Relaxed structures: P21/c LaTaO4(001) on C2/c Ta2O5(100)

2 cells of LaTaO4(001) on 3 of Ta2O5(100), with [010] along [001]; the film is strained by −0.9% and −4.7% in the plane and +2.4% along its normal. The learned potential PET-MAD placed the film on the substrate, for up to three pairs of terminations. DFT then relaxed up to 6 Å on each side of the interface, with the rest of the substrate held and the rest of the film rigid, and the same atoms of each slab alone.

The interface (20 La, 170 O and 56 Ta atoms), relaxed in r2SCAN+rVV10:
246
Lattice="0 5.5109 0 -14.5134 0 0 0 0 51.2" pbc="T T F"
O -9.824 2.388 6.87
O -4.986 2.388 6.87
O -0.148 2.388 6.87
O -14.376 5.141 6.872
O -9.538 5.141 6.872
O -4.7 5.141 6.872
Ta -10.759 0.892 7.678
Ta -5.921 0.892 7.678
Ta -1.083 0.892 7.678
O -12.244 2.119 7.685
O -7.406 2.119 7.685
O -2.568 2.119 7.685
Ta -13.44 3.646 7.679
Ta -8.602 3.646 7.679
Ta -3.764 3.646 7.679
O -11.958 4.876 7.684
O -7.12 4.876 7.684
O -2.282 4.876 7.684
O -10.171 0.986 9.472
O -5.333 0.986 9.472
O -0.495 0.986 9.472
O -14.022 3.737 9.475
O -9.184 3.737 9.475
O -4.346 3.737 9.475
O -12.374 0.108 10.812
O -7.536 0.108 10.812
O -2.699 0.108 10.812
O -11.815 2.864 10.812
O -6.977 2.864 10.812
O -2.139 2.864 10.812
Ta -10.869 1.339 11.206
Ta -6.031 1.339 11.206
Ta -1.193 1.339 11.206
Ta -13.318 4.095 11.207
Ta -8.48 4.095 11.207
Ta -3.643 4.095 11.207
O -14.166 2.291 12.021
O -9.328 2.291 12.021
O -4.49 2.291 12.021
O -10.023 5.046 12.021
O -5.186 5.046 12.021
O -0.348 5.046 12.021
O -11.747 1.221 13.125
O -6.909 1.221 13.125
O -2.071 1.221 13.125
O -12.442 3.976 13.125
O -7.604 3.976 13.125
O -2.767 3.976 13.125
Ta -13.282 2.188 13.942
Ta -8.444 2.188 13.942
Ta -3.607 2.188 13.942
Ta -10.907 4.943 13.942
Ta -6.069 4.943 13.942
Ta -1.231 4.943 13.942
O -14.24 0.659 14.328
O -9.402 0.659 14.328
O -4.565 0.659 14.328
O -9.949 3.414 14.328
O -5.111 3.414 14.328
O -0.273 3.414 14.328
O -12.554 2.548 15.673
O -7.716 2.548 15.673
O -2.879 2.548 15.673
O -11.635 5.304 15.673
O -6.797 5.304 15.673
O -1.959 5.304 15.673
O -9.949 1.682 17.018
O -5.111 1.682 17.018
O -0.273 1.682 17.018
O -14.24 4.437 17.018
O -9.402 4.437 17.018
O -4.565 4.437 17.018
Ta -10.907 0.153 17.404
Ta -6.069 0.153 17.404
Ta -1.231 0.153 17.404
Ta -13.282 2.908 17.404
Ta -8.444 2.908 17.404
Ta -3.607 2.908 17.404
O -12.442 1.12 18.221
O -7.604 1.12 18.221
O -2.767 1.12 18.221
O -11.747 3.876 18.221
O -6.909 3.876 18.221
O -2.071 3.876 18.221
O -5.183 0.024 19.315
O -0.373 0.038 19.333
O -10.032 0.051 19.347
O -9.336 2.791 19.343
O -4.484 2.828 19.308
O -14.189 2.814 19.355
Ta -3.63 0.997 20.018
Ta -13.319 0.998 20.083
Ta -10.872 3.752 20.125
Ta -8.483 1.011 20.187
Ta -6.013 3.769 20.195
Ta -1.162 3.796 20.3
O -11.825 2.213 20.521
O -6.974 2.244 20.487
O -12.401 4.982 20.521
O -7.51 4.989 20.531
O -2.714 5.008 20.556
O -2.202 2.271 20.682
O -4.571 1.419 21.636
O -14.166 1.297 21.792
O -10.216 4.099 21.858
O -8.977 1.344 21.972
O -5.414 4.041 22.003
O -0.55 4.217 21.999
O -12.461 3.066 23.072
Ta -3.572 1.726 23.166
O -2.645 3.405 23.338
O -2.048 0.688 23.487
Ta -13.493 1.572 23.486
Ta -10.93 4.091 23.623
O -12.036 0.347 23.706
O -7.336 3.021 23.706
Ta -8.439 1.484 23.843
Ta -5.822 4.211 23.881
O -4.423 0.075 23.979
O -7.021 0.21 23.952
Ta -1.19 4.377 23.987
O -10.1 2.5 24.237
O -9.585 5.328 24.195
O -0.128 2.882 24.384
O -4.692 2.635 24.491
O -14.325 0.225 24.759
O -11.824 3.899 25.686
O -8.441 1.584 25.945
O -1.756 4.68 25.917
La -10.81 0.668 26.06
O -5.895 4.527 26.064
La -3.746 0.609 26.153
O -1.635 1.775 26.423
Ta -0.291 0.544 26.721
O -13.211 1.6 26.697
O -8.919 4.745 26.719
O -5.954 1.696 26.857
Ta -7.397 0.292 26.985
Ta -12.429 3.405 27.418
O -14.161 4.276 27.469
Ta -5.346 3.331 27.696
O -11.001 2.118 27.881
O -3.774 2.122 27.94
O -3.964 4.669 27.982
O -11.336 4.796 28.079
O -6.9 4.302 28.287
La -1.78 3.234 28.367
La -9.07 3.249 28.484
O -0.61 0.988 28.695
O -7.864 1.099 28.713
O -5.49 2.878 29.638
O -12.852 2.987 29.574
La -11.722 0.729 29.893
La -4.363 0.667 29.918
O -2.173 4.785 30.245
O -9.409 4.772 30.265
O -2.493 1.952 30.395
O -9.771 1.908 30.452
Ta -8.283 0.676 30.795
Ta -1.016 0.689 30.753
O -13.867 5.255 30.794
O -6.595 5.253 30.81
Ta -13.142 3.447 31.44
Ta -5.886 3.447 31.44
O -7.547 2.453 31.497
O -0.291 2.453 31.497
O -11.66 4.688 31.798
O -4.403 4.688 31.798
O -12.002 2.042 31.985
O -4.745 2.042 31.985
La -9.762 3.439 32.374
La -2.505 3.439 32.374
O -8.623 0.194 32.674
O -1.367 0.194 32.674
O -13.549 3.792 33.508
O -6.292 3.792 33.508
La -12.414 0.539 33.787
La -5.158 0.539 33.787
O -10.178 1.935 34.191
O -2.921 1.935 34.191
O -10.518 4.788 34.362
O -3.261 4.788 34.362
Ta -9.022 0.52 34.66
Ta -1.766 0.52 34.66
O -7.372 1.526 34.693
O -0.116 1.526 34.693
Ta -13.89 3.307 35.355
Ta -6.633 3.307 35.355
O -8.3 4.272 35.409
O -1.043 4.272 35.409
O -12.412 2.055 35.714
O -5.155 2.055 35.714
O -12.722 4.698 35.902
O -5.465 4.698 35.902
La -10.505 3.278 36.291
La -3.249 3.278 36.291
O -9.35 1.039 36.589
O -2.093 1.039 36.589
O -14.299 2.943 37.421
O -7.042 2.943 37.421
La -13.145 0.705 37.697
La -5.889 0.705 37.697
O -10.911 4.793 38.106
O -3.654 4.793 38.106
O -11.245 1.933 38.279
O -3.988 1.933 38.279
Ta -9.743 0.695 38.575
Ta -2.487 0.695 38.575
O -8.086 5.227 38.609
O -0.83 5.227 38.609
Ta -7.351 3.454 39.241
Ta -0.094 3.454 39.241
O -9.019 2.495 39.298
O -1.762 2.495 39.298
O -13.128 4.691 39.643
O -5.872 4.691 39.643
O -13.486 2.049 39.837
O -6.23 2.049 39.837
La -11.197 3.462 40.195
La -3.94 3.462 40.195
O -10.134 0.212 40.429
O -2.877 0.212 40.429
O -7.826 3.92 41.278
O -0.569 3.92 41.278
La -13.797 0.564 41.696
La -6.54 0.564 41.696
O -11.668 1.956 42.054
O -4.411 1.956 42.054
O -11.894 4.759 42.235
O -4.637 4.759 42.235
O -8.836 1.54 42.387
O -1.579 1.54 42.387
Ta -10.462 0.563 42.653
Ta -3.205 0.563 42.653
Ta -8.067 3.365 43.039
Ta -0.81 3.365 43.039
O -9.736 4.192 43.487
O -2.479 4.192 43.487
O -13.972 2.105 43.602
O -6.715 2.105 43.602
O -14.179 4.645 43.747
O -6.923 4.645 43.747
La -12.051 3.254 44.041
La -4.794 3.254 44.041
O -10.897 1.109 44.355
O -3.641 1.109 44.355

The strained slab of P21/c LaTaO4(001) alone (20 La, 80 O and 20 Ta atoms), relaxed in r2SCAN+rVV10:
120
Lattice="0 5.5109 0 -14.5134 0 0 0 0 32" pbc="T T F"
O -12.022 3.835 6.673
O -4.765 3.835 6.673
La -10.857 0.445 7.013
La -3.6 0.445 7.013
O -8.752 1.837 7.307
O -1.495 1.837 7.307
O -8.949 4.804 7.435
O -1.692 4.804 7.435
O -13.191 1.393 7.551
O -5.934 1.393 7.552
Ta -7.598 0.559 8.013
Ta -0.342 0.559 8.013
Ta -12.461 3.272 8.367
Ta -5.205 3.272 8.367
O -14.086 4.249 8.655
O -6.829 4.249 8.655
O -11.039 1.956 8.81
O -3.782 1.956 8.81
O -11.259 4.645 9.004
O -4.003 4.645 9.004
La -9.127 3.265 9.348
La -1.87 3.265 9.348
O -7.842 1.113 9.774
O -0.586 1.113 9.774
O -12.819 2.9 10.594
O -5.562 2.9 10.594
La -11.721 0.649 10.863
La -4.464 0.649 10.863
O -9.447 4.753 11.212
O -2.191 4.753 11.212
O -9.802 1.888 11.394
O -2.545 1.888 11.394
O -13.919 5.207 11.749
O -6.663 5.207 11.749
Ta -8.329 0.649 11.815
Ta -1.073 0.649 11.815
Ta -13.181 3.397 12.418
Ta -5.924 3.397 12.418
O -7.586 2.403 12.476
O -0.329 2.403 12.476
O -11.699 4.638 12.776
O -4.442 4.638 12.776
O -12.041 1.992 12.964
O -4.784 1.992 12.964
La -9.8 3.389 13.353
La -2.543 3.389 13.353
O -8.662 0.144 13.652
O -1.405 0.144 13.652
O -13.587 3.742 14.487
O -6.33 3.742 14.487
La -12.453 0.489 14.765
La -5.196 0.489 14.765
O -10.217 1.885 15.17
O -2.96 1.885 15.17
O -10.557 4.738 15.341
O -3.3 4.738 15.341
Ta -9.061 0.47 15.638
Ta -1.804 0.47 15.638
O -7.411 1.476 15.672
O -0.154 1.476 15.672
Ta -13.928 3.257 16.334
Ta -6.672 3.257 16.334
O -8.338 4.222 16.388
O -1.081 4.222 16.388
O -12.45 2.006 16.692
O -5.194 2.006 16.692
O -12.76 4.648 16.881
O -5.503 4.648 16.881
La -10.544 3.229 17.27
La -3.287 3.229 17.27
O -9.388 0.989 17.567
O -2.132 0.989 17.567
O -14.337 2.893 18.399
O -7.08 2.893 18.399
La -13.184 0.655 18.676
La -5.927 0.655 18.676
O -10.949 4.743 19.085
O -3.693 4.743 19.085
O -11.283 1.884 19.257
O -4.027 1.884 19.257
Ta -9.782 0.645 19.554
Ta -2.525 0.645 19.554
O -8.125 5.177 19.587
O -0.868 5.177 19.587
Ta -7.39 3.404 20.22
Ta -0.133 3.404 20.22
O -9.058 2.446 20.277
O -1.801 2.446 20.277
O -13.167 4.642 20.622
O -5.91 4.642 20.622
O -13.525 1.999 20.816
O -6.268 1.999 20.816
La -11.235 3.413 21.173
La -3.979 3.413 21.173
O -10.172 0.163 21.407
O -2.916 0.163 21.407
O -7.864 3.87 22.256
O -0.608 3.87 22.256
La -13.835 0.514 22.675
La -6.579 0.514 22.675
O -11.706 1.906 23.033
O -4.45 1.906 23.033
O -11.933 4.709 23.214
O -4.676 4.709 23.214
O -8.875 1.49 23.366
O -1.618 1.49 23.366
Ta -10.501 0.514 23.632
Ta -3.244 0.514 23.632
Ta -8.106 3.316 24.018
Ta -0.849 3.316 24.018
O -9.775 4.142 24.465
O -2.518 4.142 24.465
O -14.01 2.055 24.581
O -6.753 2.055 24.581
O -14.218 4.595 24.726
O -6.961 4.595 24.726
La -12.09 3.204 25.02
La -4.833 3.204 25.02
O -10.936 1.059 25.334
O -3.679 1.059 25.334
